Relaxed surfaces of CoFe6Au2 (I4/mmm)

Miller indices refer to the conventional cell with roughly a = 2.9 Å, c = 28.5 Å. A slab's termination, or an adsorbate's site, needn't be the most stable one. Unless it was free, the lattice is the bulk crystal's, which may come from another functional.

A (001) slab (2 Au, 1 Co and 6 Fe atoms, net moment 18.8 μB), relaxed in r2SCAN:
9
Lattice="2.8774 0 0 0 2.8774 0 0 0 26.2427" pbc="T T F"
Au 0 0 7.094
Fe 1.439 1.439 8.881
Fe 0 0 10.29
Fe 1.439 1.439 11.736
Co 0 0 13.121
Fe 1.439 1.439 14.507
Fe 0 0 15.953
Fe 1.439 1.439 17.362
Au 0 0 19.149

A (001) slab with F added as an adsorbate (10 Au, 5 Co, 1 F and 30 Fe atoms, net moment 94.6 μB), relaxed in r2SCAN with the first 25 atoms held:
46
Lattice="2.8774 5.7547 0 -5.7547 2.8774 0 0 0 26.2427" pbc="T T F"
Au 0 0 5.844
Au -2.877 2.877 5.844
Au 0 2.877 5.844
Au -2.877 5.755 5.844
Au 0 5.755 5.844
Fe -1.439 1.439 7.631
Fe -4.316 4.316 7.631
Fe -1.439 4.316 7.631
Fe 1.439 4.316 7.631
Fe -1.439 7.193 7.631
Fe 0 0 9.04
Fe -2.877 2.877 9.04
Fe 0 2.877 9.04
Fe -2.877 5.755 9.04
Fe 0 5.755 9.04
Fe -1.439 1.439 10.486
Fe -4.316 4.316 10.486
Fe -1.439 4.316 10.486
Fe 1.439 4.316 10.486
Fe -1.439 7.193 10.486
Co 0 0 11.871
Co -2.877 2.877 11.871
Co 0 2.877 11.871
Co -2.877 5.755 11.871
Co 0 5.755 11.871
Fe -1.432 1.441 13.261
Fe -4.323 4.314 13.261
Fe -1.438 4.313 13.254
Fe 1.439 4.316 13.256
Fe -1.439 7.196 13.254
Fe -2.877 2.877 14.709
Fe -0.004 2.883 14.721
Fe -2.877 5.754 14.692
Fe 0 5.755 14.692
Fe -2.874 8.627 14.721
Fe -1.477 1.427 16.097
Fe -4.278 4.327 16.097
Fe 1.439 4.316 16.141
Fe -1.423 4.366 16.143
Fe -1.455 7.144 16.143
Au -2.877 2.877 17.879
Au 0.001 2.95 17.865
Au -2.879 8.559 17.865
Au -2.872 5.711 17.953
Au -0.005 5.798 17.953
F 0 1.439 19.508

A (001) slab with F added as an adsorbate (10 Au, 5 Co, 1 F and 30 Fe atoms, net moment 94.6 μB), relaxed in r2SCAN with the first 25 atoms held:
46
Lattice="2.8774 5.7547 0 -5.7547 2.8774 0 0 0 26.2427" pbc="T T F"
Au 0 0 5.844
Au -2.877 2.877 5.844
Au 0 2.877 5.844
Au -2.877 5.755 5.844
Au 0 5.755 5.844
Fe -1.439 1.439 7.631
Fe -4.316 4.316 7.631
Fe -1.439 4.316 7.631
Fe 1.439 4.316 7.631
Fe -1.439 7.193 7.631
Fe 0 0 9.04
Fe -2.877 2.877 9.04
Fe 0 2.877 9.04
Fe -2.877 5.755 9.04
Fe 0 5.755 9.04
Fe -1.439 1.439 10.486
Fe -4.316 4.316 10.486
Fe -1.439 4.316 10.486
Fe 1.439 4.316 10.486
Fe -1.439 7.193 10.486
Co 0 0 11.871
Co -2.877 2.877 11.871
Co 0 2.877 11.871
Co -2.877 5.755 11.871
Co 0 5.755 11.871
Fe -1.439 1.439 13.257
Fe -4.317 4.315 13.257
Fe -1.437 4.315 13.257
Fe 1.437 4.317 13.257
Fe -1.437 7.195 13.257
Fe -2.877 2.879 14.708
Fe 0.002 2.877 14.708
Fe -2.877 5.755 14.703
Fe -0.002 5.755 14.708
Fe 2.877 5.753 14.708
Fe -1.439 1.439 16.073
Fe -4.289 4.308 16.135
Fe -1.43 4.343 16.135
Fe 1.43 4.289 16.135
Fe -1.465 7.202 16.135
Au -2.888 2.921 17.884
Au 0.044 2.888 17.884
Au -0.044 5.744 17.884
Au -2.867 8.589 17.884
Au -2.877 5.755 17.964
F -1.439 1.439 19.299

A (001) slab (10 Au, 5 Co and 30 Fe atoms, net moment 94.2 μB), relaxed in r2SCAN with the first 25 atoms held:
45
Lattice="2.8774 5.7547 0 -5.7547 2.8774 0 0 0 26.2427" pbc="T T F"
Au 0 0 5.844
Au -2.877 2.877 5.844
Au 0 2.877 5.844
Au -2.877 5.755 5.844
Au 0 5.755 5.844
Fe -1.439 1.439 7.631
Fe -4.316 4.316 7.631
Fe -1.439 4.316 7.631
Fe 1.439 4.316 7.631
Fe -1.439 7.193 7.631
Fe 0 0 9.04
Fe -2.877 2.877 9.04
Fe 0 2.877 9.04
Fe -2.877 5.755 9.04
Fe 0 5.755 9.04
Fe -1.439 1.439 10.486
Fe -4.316 4.316 10.486
Fe -1.439 4.316 10.486
Fe 1.439 4.316 10.486
Fe -1.439 7.193 10.486
Co 0 0 11.871
Co -2.877 2.877 11.871
Co 0 2.877 11.871
Co -2.877 5.755 11.871
Co 0 5.755 11.871
Fe -1.439 1.439 13.256
Fe -4.316 4.316 13.256
Fe -1.439 4.316 13.256
Fe 1.439 4.316 13.256
Fe -1.439 7.193 13.256
Fe 0 0 14.705
Fe -2.877 2.877 14.705
Fe 0 2.877 14.705
Fe -2.877 5.755 14.705
Fe 0 5.755 14.705
Fe -1.438 1.44 16.12
Fe -4.317 4.315 16.12
Fe -1.439 4.314 16.12
Fe 1.439 4.316 16.12
Fe -1.438 7.195 16.12
Au -0.001 0 17.91
Au -2.877 2.877 17.91
Au 0.001 2.877 17.91
Au -2.877 5.755 17.905
Au -0.001 5.754 17.905
